Relaxed structures from a DFT study of N in place of O at the 180° domain wall on (010) in polar orthorhombic (Pca21) ZrO2

They can include metastable forms and reference structures, such as a clean host or a free molecule. Learned potentials proposed many of the starting structures, and made any amorphous part.

The defect with the wall at one place (NO111Zr56, charge -1), relaxed in r2SCAN+rVV10:
168
Lattice="5.0826 5.2714 0 -5.0826 5.2714 0 0.0007 0.0002 35.3542" pbc="T T T"
O -1.293 1.379 0.23
O -3.834 6.527 0.23
O 1.249 6.527 0.23
O -1.293 6.65 0.23
Zr 0.011 2.81 1.159
Zr -2.531 5.096 1.16
Zr 2.552 5.096 1.159
Zr 0.011 8.082 1.159
O -3.177 3.308 2.139
O 1.906 3.308 2.139
O -0.635 4.598 2.139
O -0.635 9.87 2.139
O -0.621 1.963 2.909
O -3.162 5.944 2.909
O 1.921 5.944 2.909
O -0.621 7.234 2.909
Zr 0.036 0.17 3.87
Zr 0.036 5.441 3.87
Zr -2.506 7.738 3.87
Zr 2.577 7.738 3.87
O -1.233 3.873 4.84
O -3.774 4.035 4.84
O 1.308 4.035 4.84
O -1.233 9.144 4.84
O 1.309 1.4 5.252
O -1.232 6.508 5.252
O 3.851 6.508 5.252
O 1.309 6.672 5.252
Zr 0.035 2.806 6.219
Zr -2.507 5.103 6.219
Zr 2.576 5.103 6.219
Zr 0.035 8.077 6.219
O -3.164 3.31 7.184
O 1.918 3.31 7.184
O -0.623 4.599 7.184
O -0.623 9.87 7.184
O -0.637 1.965 7.953
O -3.178 5.945 7.953
O 1.905 5.945 7.953
O -0.637 7.236 7.953
Zr 0.008 0.177 8.929
Zr 0.008 5.448 8.929
Zr -2.533 7.733 8.93
Zr 2.549 7.733 8.93
O 1.246 3.894 9.863
O -1.296 4.016 9.863
O 3.787 4.016 9.862
O 1.246 9.166 9.863
O 1.275 1.376 10.304
O -1.266 6.534 10.304
O 3.817 6.534 10.304
O 1.275 6.648 10.303
Zr -0.024 2.813 11.26
Zr -2.565 5.098 11.26
Zr 2.517 5.098 11.26
Zr -0.024 8.085 11.259
O -1.918 3.309 12.216
O 3.165 3.309 12.215
O 0.623 4.602 12.215
O 0.623 9.874 12.216
O 0.619 1.96 12.981
O -1.922 5.953 12.979
O 3.16 5.952 12.98
O 0.62 7.231 12.979
Zr -0.044 0.168 13.971
Zr -0.044 5.441 13.969
Zr -2.585 7.744 13.97
Zr 2.497 7.743 13.97
O 1.216 3.868 14.924
O -1.326 4.047 14.922
O 3.756 4.046 14.924
O 1.215 9.136 14.923
O -1.311 1.409 15.323
O -3.851 6.503 15.321
O 1.231 6.503 15.323
O -1.309 6.682 15.319
Zr -0.042 2.805 16.324
Zr -2.58 5.11 16.325
Zr 2.5 5.11 16.327
Zr -0.039 8.071 16.33
O -1.893 3.329 17.289
O 3.193 3.332 17.29
O 0.65 4.584 17.293
O 0.652 9.856 17.286
O 0.662 1.942 18.002
O -1.868 5.98 17.998
O 3.206 5.974 18.011
O 0.669 7.212 18.012
Zr -0.033 0.16 19.025
Zr -0.032 5.431 19.039
Zr -2.574 7.747 19.029
Zr 2.52 7.751 19.04
O 1.237 3.865 19.988
O 3.774 4.041 19.979
O -1.335 4.069 19.972
O 1.222 9.126 19.977
O -3.835 6.482 20.34
O -1.3 1.397 20.386
O 1.245 6.504 20.38
O -1.301 6.685 20.377
Zr -0.016 2.78 21.429
Zr -2.583 5.117 21.386
Zr 2.516 5.101 21.377
Zr -0.018 8.069 21.386
O -1.91 3.322 22.335
O 0.667 4.615 22.342
O -1.853 8.606 22.35
O 0.668 9.823 22.342
N 0.677 1.931 23.102
O -1.814 5.947 23.077
O 3.167 5.939 23.11
O 0.684 7.223 23.098
Zr -2.596 7.714 24.038
Zr 0.003 0.209 24.057
Zr 0.011 5.443 24.079
Zr 2.552 7.741 24.072
O 1.269 3.89 25.076
O -1.268 4.028 25.056
O 3.803 4.035 25.087
O 1.277 9.148 25.057
O -1.291 1.399 25.478
O -3.822 6.503 25.529
O 1.262 6.518 25.465
O -1.283 6.652 25.463
Zr 0.003 2.797 26.413
Zr -2.54 5.098 26.417
Zr 2.543 5.099 26.409
Zr -0.018 8.079 26.394
O -1.855 3.325 27.432
O -4.398 4.565 27.439
O 0.678 4.573 27.434
O -1.862 8.599 27.443
O 0.652 1.951 28.173
O -1.885 5.955 28.166
O 3.202 5.954 28.164
O 0.658 7.216 28.152
Zr -0.026 0.163 29.117
Zr -0.026 5.439 29.116
Zr -2.569 7.739 29.123
Zr 2.511 7.738 29.114
O 1.245 3.866 30.124
O -1.297 4.039 30.121
O 3.787 4.04 30.126
O 1.245 9.135 30.124
O -1.315 1.405 30.526
O -3.855 6.498 30.528
O 1.227 6.5 30.522
O -1.313 6.676 30.526
Zr -0.034 2.801 31.471
Zr -2.572 5.102 31.472
Zr 2.509 5.104 31.473
Zr -0.032 8.073 31.473
O -1.912 3.313 32.466
O 3.17 3.314 32.466
O 0.628 4.593 32.465
O 0.629 9.863 32.467
O 0.628 1.965 33.232
O -1.913 5.941 33.231
O 3.17 5.941 33.232
O 0.63 7.235 33.231
Zr -0.019 0.175 34.182
Zr -0.019 5.446 34.182
Zr -2.561 7.731 34.182
Zr 2.523 7.731 34.183
O -1.262 3.897 35.143
O -3.803 4.009 35.143
O 1.279 4.009 35.143
O -1.262 9.168 35.143

The defect with the wall at one place (NO111Zr56, charge -1), relaxed in r2SCAN+rVV10:
168
Lattice="5.0826 5.2714 0 -5.0826 5.2714 0 0.0007 0.0002 35.3542" pbc="T T T"
O -1.213 1.375 0.213
O -3.755 6.533 0.213
O 1.328 6.533 0.213
O -1.213 6.647 0.212
Zr 0.086 2.812 1.169
Zr -2.455 5.097 1.169
Zr 2.628 5.097 1.169
Zr 0.086 8.084 1.169
O -3.103 3.309 2.124
O 1.98 3.308 2.124
O -0.561 4.602 2.123
O -0.561 9.873 2.124
O -0.556 1.959 2.889
O -3.098 5.951 2.889
O 1.984 5.952 2.888
O -0.558 7.23 2.888
Zr 0.106 0.167 3.88
Zr 0.106 5.441 3.878
Zr -2.435 7.743 3.879
Zr 2.648 7.743 3.879
O -1.154 3.867 4.832
O -3.694 4.046 4.832
O 1.388 4.046 4.83
O -1.153 9.135 4.831
O -1.17 1.231 5.229
O -1.169 6.502 5.231
O -3.71 6.68 5.231
O 1.371 6.682 5.228
Zr 0.103 2.804 6.232
Zr -2.438 5.109 6.236
Zr 2.642 5.109 6.234
Zr 0.101 8.07 6.239
O -3.132 3.332 7.199
O 1.954 3.329 7.198
O -0.59 4.583 7.202
O -0.59 9.855 7.195
O -0.601 1.941 7.91
O -3.144 5.974 7.919
O 1.929 5.98 7.906
O -0.608 7.211 7.92
Zr 0.096 0.16 8.934
Zr 0.094 5.43 8.948
Zr 2.637 7.746 8.938
Zr -2.457 7.751 8.948
O -1.175 3.865 9.897
O -3.712 4.04 9.888
O 1.397 4.069 9.88
O -1.16 9.125 9.887
O 3.898 6.481 10.248
O -1.182 6.504 10.288
O -3.72 6.668 10.294
O 1.364 6.685 10.286
Zr 0.078 2.779 11.338
Zr -2.454 5.101 11.286
Zr 2.645 5.116 11.294
Zr 0.081 8.068 11.296
O 1.972 3.322 12.245
O -3.168 3.334 12.259
O -0.605 4.615 12.251
O -0.607 9.823 12.251
N -0.613 1.932 13.012
O -3.105 5.939 13.018
O 1.877 5.947 12.986
O -0.622 7.223 13.008
Zr 2.657 7.714 13.947
Zr 0.06 0.208 13.966
Zr 0.051 5.442 13.988
Zr -2.49 7.74 13.982
O -1.206 3.889 14.986
O -3.741 4.034 14.996
O 1.331 4.027 14.965
O -1.215 9.147 14.966
O -1.2 6.516 15.374
O 3.884 6.501 15.437
O -3.73 6.67 15.387
O 1.345 6.651 15.372
Zr 0.06 2.796 16.323
Zr -2.48 5.098 16.319
Zr 2.602 5.098 16.326
Zr 0.08 8.077 16.304
O 1.917 3.324 17.341
O -0.616 4.571 17.344
O -0.623 9.835 17.349
O -3.159 3.325 17.352
O -0.59 1.949 18.082
O -3.141 5.953 18.073
O 1.947 5.954 18.075
O -0.596 7.214 18.062
Zr 0.088 0.161 19.027
Zr 0.089 5.437 19.026
Zr -2.449 7.736 19.024
Zr 2.632 7.738 19.033
O -1.183 3.865 20.034
O -3.724 4.038 20.035
O 1.359 4.037 20.031
O -1.183 9.133 20.035
O -1.165 1.225 20.438
O -1.165 6.498 20.432
O -3.704 6.675 20.436
O 1.376 6.675 20.436
Zr 0.097 2.799 21.381
Zr -2.446 5.103 21.383
Zr 2.635 5.1 21.383
Zr 0.095 8.072 21.384
O -3.107 3.312 22.376
O 1.975 3.311 22.376
O -0.565 4.591 22.375
O -0.566 9.861 22.377
O -0.565 1.963 23.142
O -3.107 5.939 23.142
O 1.975 5.94 23.142
O -0.567 7.234 23.141
Zr 0.081 0.173 24.093
Zr 0.082 5.444 24.093
Zr -2.46 7.729 24.094
Zr 2.623 7.73 24.093
O 1.325 3.895 25.053
O -1.217 4.008 25.052
O 1.325 9.167 25.053
O -1.217 9.279 25.053
O -1.187 1.255 25.494
O -1.187 6.526 25.494
O -3.728 6.649 25.494
O 1.354 6.649 25.494
Zr 0.051 2.809 26.424
Zr -2.49 5.095 26.424
Zr 2.592 5.095 26.424
Zr 0.051 8.081 26.424
O -1.844 3.307 27.402
O -4.386 4.598 27.402
O 0.697 4.598 27.402
O -1.844 8.578 27.403
O 0.683 1.962 28.173
O -1.859 5.943 28.173
O 3.224 5.943 28.173
O 0.683 7.233 28.173
Zr 0.027 0.169 29.134
Zr 0.027 5.44 29.134
Zr -2.515 7.737 29.134
Zr 2.568 7.737 29.134
O 1.296 3.872 30.104
O -1.246 4.034 30.103
O 3.837 4.034 30.104
O 1.296 9.143 30.104
O -1.246 1.399 30.516
O -3.788 6.507 30.516
O 1.295 6.507 30.516
O -1.247 6.67 30.516
Zr 0.028 2.805 31.483
Zr -2.514 5.102 31.483
Zr 2.569 5.102 31.483
Zr 0.028 8.076 31.483
O -1.856 3.309 32.447
O -4.397 4.598 32.447
O 0.685 4.598 32.447
O -1.856 8.581 32.447
O 0.699 1.964 33.217
O -1.842 5.944 33.217
O 3.241 5.944 33.217
O 0.699 7.236 33.217
Zr 0.055 0.176 34.193
Zr 0.054 5.447 34.193
Zr -2.487 7.733 34.193
Zr 2.596 7.733 34.193
O -1.183 3.893 35.125
O -3.724 4.016 35.125
O 1.358 4.016 35.125
O -1.183 9.165 35.125

The defect with the wall at one place (NO111Zr56, charge -1), relaxed in r2SCAN+rVV10:
168
Lattice="5.0826 5.2714 0 -5.0826 5.2714 0 0.0007 0.0002 35.3542" pbc="T T T"
O -1.287 1.378 0.223
O -3.829 6.53 0.223
O 1.254 6.53 0.223
O -1.287 6.649 0.223
Zr 0.014 2.812 1.166
Zr -2.527 5.097 1.166
Zr 2.555 5.097 1.166
Zr 0.014 8.083 1.166
O -3.172 3.308 2.132
O 1.911 3.308 2.132
O -0.63 4.602 2.132
O -0.63 9.873 2.132
O -0.622 1.962 2.901
O -3.163 5.948 2.901
O 1.919 5.947 2.901
O -0.622 7.234 2.901
Zr 0.035 0.17 3.876
Zr 0.035 5.442 3.876
Zr -2.506 7.74 3.876
Zr 2.576 7.74 3.876
O -1.229 3.873 4.833
O -3.771 4.038 4.832
O 1.312 4.037 4.833
O -1.229 9.145 4.832
O 1.305 1.4 5.245
O -1.236 6.51 5.245
O 3.847 6.51 5.245
O 1.305 6.672 5.245
Zr 0.035 2.807 6.226
Zr -2.506 5.104 6.226
Zr 2.576 5.103 6.226
Zr 0.035 8.079 6.225
O -3.163 3.309 7.176
O 1.919 3.31 7.177
O -0.622 4.602 7.176
O -0.622 9.873 7.177
O -0.642 1.964 7.947
O -3.183 5.948 7.946
O 1.899 5.948 7.946
O -0.642 7.235 7.945
Zr 0.005 0.176 8.937
Zr 0.005 5.449 8.934
Zr -2.536 7.736 8.936
Zr 2.546 7.735 8.936
O 1.241 3.895 9.856
O -1.301 4.02 9.854
O 3.782 4.019 9.856
O 1.24 9.163 9.855
O 1.271 1.376 10.296
O -1.27 6.538 10.295
O 3.812 6.537 10.298
O 1.271 6.646 10.298
Zr -0.027 2.816 11.264
Zr -2.566 5.099 11.266
Zr 2.514 5.099 11.267
Zr -0.025 8.082 11.271
O -1.922 3.307 12.208
O 3.163 3.31 12.208
O 0.621 4.605 12.211
O 0.622 9.877 12.204
O 0.619 1.962 12.971
O -1.911 5.96 12.967
O 3.164 5.954 12.979
O 0.627 7.231 12.979
Zr -0.04 0.166 13.969
Zr -0.038 5.435 13.983
Zr -2.581 7.742 13.973
Zr 2.513 7.747 13.983
O 1.235 3.874 14.922
O 3.772 4.032 14.914
O -1.336 4.06 14.907
O 1.22 9.135 14.913
O -1.302 1.391 15.333
O -3.838 6.488 15.288
O 1.242 6.51 15.327
O -1.304 6.679 15.324
Zr -2.583 5.115 16.323
Zr 2.514 5.099 16.315
Zr -0.02 8.07 16.325
Zr -0.018 2.78 16.368
O -1.916 3.32 17.271
O 0.661 4.617 17.278
O -1.858 8.604 17.286
O 0.663 9.826 17.279
N 0.668 1.936 18.046
O -1.823 5.943 18.02
O 0.677 7.226 18.04
O 3.16 5.936 18.052
Zr 0.001 0.209 18.996
Zr 0.009 5.443 19.018
Zr -2.598 7.714 18.977
Zr 2.55 7.739 19.011
O 1.268 3.89 20.015
O -1.269 4.027 19.995
O 3.802 4.034 20.026
O 1.277 9.148 19.996
O -1.292 1.399 20.418
O 1.261 6.517 20.404
O -1.284 6.652 20.402
O -3.822 6.502 20.468
Zr 2.543 5.1 21.349
Zr -0.017 8.078 21.333
Zr 0.003 2.796 21.352
Zr -2.539 5.098 21.356
O -1.85 3.327 22.374
O -4.392 4.563 22.381
O 0.683 4.57 22.376
O -1.857 8.601 22.385
O 0.655 1.95 23.11
O -1.882 5.956 23.103
O 3.206 5.955 23.101
O 0.661 7.214 23.089
Zr -0.027 0.161 24.056
Zr -0.027 5.437 24.054
Zr -2.57 7.741 24.062
Zr 2.511 7.739 24.052
O 1.246 3.86 25.072
O -1.296 4.044 25.069
O 3.787 4.045 25.073
O 1.246 9.128 25.072
O -1.316 1.413 25.461
O -3.855 6.489 25.464
O 1.227 6.491 25.457
O -1.313 6.684 25.462
Zr -0.029 2.796 26.415
Zr -2.568 5.106 26.417
Zr 2.513 5.109 26.417
Zr -0.027 8.068 26.418
O -1.874 3.333 27.435
O 3.208 3.333 27.435
O 0.666 4.572 27.434
O 0.668 9.843 27.435
O 0.657 7.213 28.15
O 0.655 1.943 28.151
O -1.885 5.963 28.15
O 3.197 5.963 28.151
Zr -0.035 0.164 29.124
Zr -0.035 5.435 29.124
Zr -2.577 7.742 29.124
Zr 2.506 7.742 29.125
O 1.233 3.863 30.118
O -1.308 4.043 30.118
O 3.774 4.043 30.118
O 1.233 9.135 30.118
O -1.318 1.406 30.517
O -3.86 6.5 30.517
O 1.223 6.5 30.517
O -1.318 6.678 30.517
Zr -0.04 2.803 31.48
Zr -2.581 5.104 31.48
Zr 2.502 5.104 31.48
Zr -0.04 8.074 31.48
O -1.918 3.313 32.46
O 3.164 3.312 32.46
O 0.623 4.595 32.46
O 0.623 9.866 32.46
O 0.631 1.963 33.224
O -1.91 5.944 33.224
O 3.173 5.944 33.224
O 0.631 7.235 33.224
Zr -0.017 0.175 34.19
Zr -0.016 5.447 34.19
Zr -2.558 7.732 34.19
Zr 2.525 7.732 34.19
O -1.257 3.896 35.136
O -3.798 4.012 35.136
O 1.284 4.012 35.136
O -1.257 9.167 35.136

The defect with the wall at one place (NO111Zr56, charge -1), relaxed in r2SCAN+rVV10:
168
Lattice="5.0826 5.2714 0 -5.0826 5.2714 0 0.0007 0.0002 35.3542" pbc="T T T"
O -1.282 1.377 0.223
O -3.824 6.53 0.223
O 1.259 6.53 0.223
O -1.282 6.648 0.223
Zr 0.02 2.811 1.165
Zr -2.522 5.096 1.166
Zr 2.561 5.096 1.166
Zr 0.02 8.082 1.166
O -3.168 3.308 2.134
O 1.914 3.308 2.134
O -0.627 4.599 2.134
O -0.627 9.87 2.134
O -0.616 1.959 2.899
O -3.157 5.948 2.899
O 1.925 5.948 2.899
O -0.616 7.231 2.899
Zr 0.047 0.167 3.875
Zr 0.047 5.438 3.875
Zr -2.494 7.74 3.875
Zr 2.589 7.74 3.875
O -1.216 3.865 4.841
O -3.757 4.042 4.84
O 1.325 4.042 4.841
O -1.216 9.137 4.84
O 1.318 1.407 5.241
O -1.224 6.501 5.241
O 3.859 6.501 5.241
O 1.318 6.678 5.241
Zr 0.045 2.801 6.23
Zr -2.497 5.106 6.23
Zr 2.586 5.106 6.231
Zr 0.045 8.072 6.23
O -3.183 3.326 7.205
O 1.899 3.326 7.204
O -0.642 4.581 7.205
O -0.642 9.853 7.205
O -0.652 1.939 7.926
O -3.192 5.967 7.926
O 1.89 5.968 7.926
O -0.651 7.211 7.926
Zr 0.039 0.164 8.939
Zr 0.04 5.435 8.938
Zr -2.501 7.745 8.938
Zr 2.581 7.744 8.938
O -1.216 3.862 9.889
O -3.758 4.045 9.89
O 1.324 4.046 9.89
O -1.217 9.133 9.89
O 1.31 1.405 10.288
O -1.231 6.504 10.29
O 3.851 6.504 10.291
O 1.31 6.676 10.291
Zr 0.045 2.807 11.292
Zr -2.495 5.102 11.291
Zr 2.585 5.105 11.295
Zr 0.045 8.076 11.295
O -3.158 3.306 12.234
O 1.924 3.308 12.232
O -0.612 4.603 12.231
O -0.618 9.872 12.23
O -0.645 1.961 13
O -3.189 5.953 12.986
O 1.902 5.95 13.001
O -0.645 7.226 12.999
Zr 0.006 0.176 13.998
Zr 0.007 5.442 14.009
Zr -2.536 7.734 13.999
Zr 2.556 7.741 14.005
O 1.254 3.896 14.918
O -1.317 4.039 14.899
O 3.79 4.01 14.909
O 1.239 9.164 14.906
O 1.274 1.362 15.331
O -1.268 6.545 15.363
O 3.811 6.527 15.361
O 1.275 6.649 15.357
Zr -2.571 5.106 16.32
Zr 2.517 5.088 16.319
Zr -0.012 8.087 16.327
Zr -0.015 2.788 16.375
O -1.954 3.302 17.248
O 3.186 3.311 17.266
O 0.621 4.646 17.253
O 0.63 9.854 17.26
N 0.613 1.971 18.088
O -1.877 5.924 18.052
O 3.121 5.922 18.074
O 0.633 7.247 18.065
Zr -0.01 0.216 19.004
Zr -0.006 5.449 19.02
Zr -2.612 7.714 18.987
Zr 2.542 7.735 19.015
O 1.26 3.903 20.014
O -1.277 4.021 19.993
O 3.793 4.028 20.02
O 1.27 9.155 19.994
O -1.3 1.392 20.429
O 1.255 6.523 20.408
O -1.29 6.649 20.41
O -3.826 6.508 20.477
Zr 2.535 5.1 21.35
Zr -0.022 8.08 21.333
Zr -0.004 2.799 21.351
Zr -2.545 5.098 21.357
O -1.86 3.327 22.373
O 0.672 4.572 22.376
O -1.867 8.6 22.383
O 0.68 9.837 22.379
O 0.644 1.953 23.113
O -1.892 5.955 23.106
O 3.195 5.954 23.106
O 0.652 7.217 23.091
Zr -0.033 0.163 24.057
Zr -0.033 5.439 24.056
Zr -2.576 7.741 24.062
Zr 2.505 7.739 24.054
O 1.241 3.862 25.072
O -1.301 4.045 25.069
O 3.782 4.045 25.073
O 1.241 9.13 25.072
O -1.321 1.414 25.463
O -3.86 6.49 25.464
O 1.222 6.493 25.459
O -1.318 6.685 25.463
Zr -0.033 2.797 26.416
Zr -2.572 5.107 26.417
Zr 2.509 5.11 26.418
Zr -0.031 8.069 26.418
O -1.877 3.333 27.435
O 3.205 3.334 27.435
O 0.663 4.573 27.434
O 0.665 9.843 27.435
O 0.653 1.944 28.151
O -1.888 5.963 28.151
O 3.195 5.963 28.152
O 0.655 7.214 28.151
Zr -0.036 0.165 29.125
Zr -0.036 5.436 29.125
Zr -2.578 7.742 29.125
Zr 2.505 7.742 29.126
O 1.233 3.864 30.119
O -1.308 4.043 30.119
O 3.774 4.043 30.119
O 1.233 9.135 30.119
O -1.318 1.407 30.518
O -3.859 6.5 30.518
O 1.223 6.5 30.518
O -1.318 6.678 30.518
Zr -0.039 2.803 31.481
Zr -2.58 5.105 31.48
Zr 2.502 5.104 31.48
Zr -0.039 8.074 31.481
O -1.917 3.313 32.46
O 3.166 3.313 32.46
O 0.624 4.594 32.46
O 0.625 9.865 32.46
O 0.634 1.963 33.225
O -1.907 5.944 33.225
O 3.176 5.944 33.225
O 0.634 7.234 33.225
Zr -0.013 0.175 34.19
Zr -0.013 5.446 34.19
Zr -2.554 7.732 34.19
Zr 2.529 7.732 34.19
O -1.253 3.895 35.136
O -3.794 4.012 35.136
O 1.289 4.012 35.136
O -1.253 9.166 35.136

The defect with the wall at one place (NO111Zr56, charge -1), relaxed in r2SCAN+rVV10:
168
Lattice="5.0826 5.2714 0 -5.0826 5.2714 0 0.0007 0.0002 35.3542" pbc="T T T"
O -1.23 1.378 0.219
O -3.772 6.53 0.219
O 1.311 6.53 0.219
O -1.23 6.649 0.219
Zr 0.073 2.812 1.161
Zr -2.468 5.097 1.161
Zr 2.614 5.096 1.161
Zr 0.073 8.083 1.161
O -3.115 3.309 2.131
O 1.968 3.309 2.131
O -0.573 4.599 2.131
O -0.573 9.871 2.131
O -0.56 1.96 2.895
O -3.101 5.949 2.895
O 1.981 5.949 2.895
O -0.56 7.231 2.895
Zr 0.105 0.168 3.871
Zr 0.105 5.439 3.871
Zr -2.436 7.741 3.871
Zr 2.646 7.741 3.871
O -1.158 3.866 4.837
O -3.699 4.044 4.837
O 1.384 4.044 4.838
O -1.158 9.137 4.837
O -1.165 1.229 5.236
O -1.165 6.501 5.236
O -3.706 6.68 5.236
O 1.376 6.68 5.236
Zr 0.104 2.801 6.226
Zr -2.437 5.108 6.226
Zr 2.645 5.108 6.226
Zr 0.104 8.073 6.226
O -3.127 3.33 7.204
O 1.956 3.329 7.204
O -0.586 4.58 7.204
O -0.585 9.852 7.204
O -0.591 1.939 7.92
O -3.132 5.971 7.92
O 1.95 5.972 7.919
O -0.592 7.21 7.919
Zr 0.106 0.162 8.934
Zr 0.106 5.436 8.932
Zr -2.435 7.747 8.933
Zr 2.647 7.748 8.933
O -1.149 3.859 9.895
O -3.689 4.053 9.895
O 1.393 4.054 9.893
O -1.148 9.127 9.893
O -1.165 1.226 10.281
O -1.164 6.496 10.282
O -3.705 6.685 10.283
O 1.376 6.686 10.28
Zr 0.11 2.803 11.291
Zr -2.431 5.109 11.294
Zr 2.649 5.109 11.293
Zr 0.108 8.07 11.297
O -3.123 3.33 12.256
O 1.962 3.327 12.255
O -0.582 4.583 12.26
O -0.582 9.855 12.253
O -0.595 1.939 12.969
O -3.139 5.974 12.977
O 1.937 5.979 12.966
O -0.602 7.208 12.977
Zr 0.102 0.161 13.993
Zr 0.1 5.431 14.007
Zr -2.451 7.749 14.006
Zr 2.643 7.745 13.997
O -1.167 3.868 14.948
O -3.704 4.036 14.939
O 1.403 4.061 14.933
O -1.153 9.131 14.935
O -1.175 1.219 15.315
O -1.174 6.511 15.348
O 1.373 6.676 15.347
O -3.711 6.661 15.356
Zr -2.439 5.095 16.339
Zr 2.658 5.109 16.343
Zr 0.095 8.075 16.347
Zr 0.093 2.784 16.395
O -3.124 3.315 17.291
O 2.017 3.303 17.278
O -0.559 4.635 17.28
O -0.56 9.846 17.278
N -0.571 1.96 18.098
O -3.067 5.92 18.094
O 1.922 5.928 18.061
O -0.582 7.242 18.081
Zr 0.066 0.221 19.02
Zr 0.057 5.453 19.041
Zr -2.486 7.732 19.036
Zr 2.653 7.702 19.005
O 1.314 3.898 19.991
O -1.221 4.025 20.012
O 3.852 4.011 19.981
O 1.336 9.155 20.015
O -1.206 6.543 20.436
O 1.337 6.623 20.431
O 3.875 6.518 20.507
O -3.735 6.643 20.452
Zr 0.034 2.806 21.349
Zr 0.054 8.084 21.334
Zr -2.509 5.09 21.352
Zr 2.58 5.088 21.362
O -1.844 3.314 22.365
O -4.39 4.589 22.362
O 0.691 4.584 22.357
O -1.842 8.581 22.352
O 0.665 1.962 23.12
O -1.874 5.941 23.122
O 3.198 5.931 23.142
O 0.672 7.232 23.111
Zr 0.004 0.168 24.062
Zr 0.005 5.442 24.057
Zr -2.535 7.736 24.056
Zr 2.546 7.734 24.061
O 1.284 3.868 25.063
O -1.257 4.039 25.066
O 3.825 4.035 25.066
O 1.283 9.138 25.065
O -1.274 1.409 25.471
O -3.815 6.497 25.464
O 1.265 6.497 25.465
O -1.275 6.681 25.464
Zr 0.014 2.8 26.413
Zr -2.528 5.107 26.413
Zr 2.554 5.107 26.413
Zr 0.012 8.07 26.415
O -1.836 3.333 27.43
O -4.378 4.574 27.429
O 0.705 4.574 27.429
O -1.837 8.604 27.43
O -1.846 5.961 28.15
O 0.695 1.946 28.15
O 3.235 5.96 28.151
O 0.695 7.218 28.152
Zr 0.009 0.166 29.121
Zr 0.01 5.437 29.122
Zr -2.532 7.741 29.122
Zr 2.551 7.741 29.122
O 1.28 3.865 30.114
O -1.261 4.042 30.114
O 3.821 4.042 30.114
O 1.28 9.137 30.114
O -1.271 1.407 30.515
O -3.812 6.501 30.514
O 1.27 6.501 30.515
O -1.271 6.678 30.514
Zr 0.009 2.803 31.476
Zr -2.532 5.105 31.476
Zr 2.55 5.105 31.476
Zr 0.009 8.074 31.476
O -1.868 3.313 32.456
O -4.409 4.594 32.456
O 0.674 4.594 32.456
O -1.868 8.585 32.456
O 0.685 1.964 33.221
O -1.857 5.944 33.221
O 3.226 5.944 33.221
O 0.684 7.236 33.221
Zr 0.039 0.176 34.186
Zr 0.039 5.447 34.186
Zr -2.503 7.732 34.186
Zr 2.58 7.732 34.186
O -1.2 3.895 35.132
O -3.741 4.013 35.132
O 1.341 4.013 35.132
O -1.2 9.167 35.132
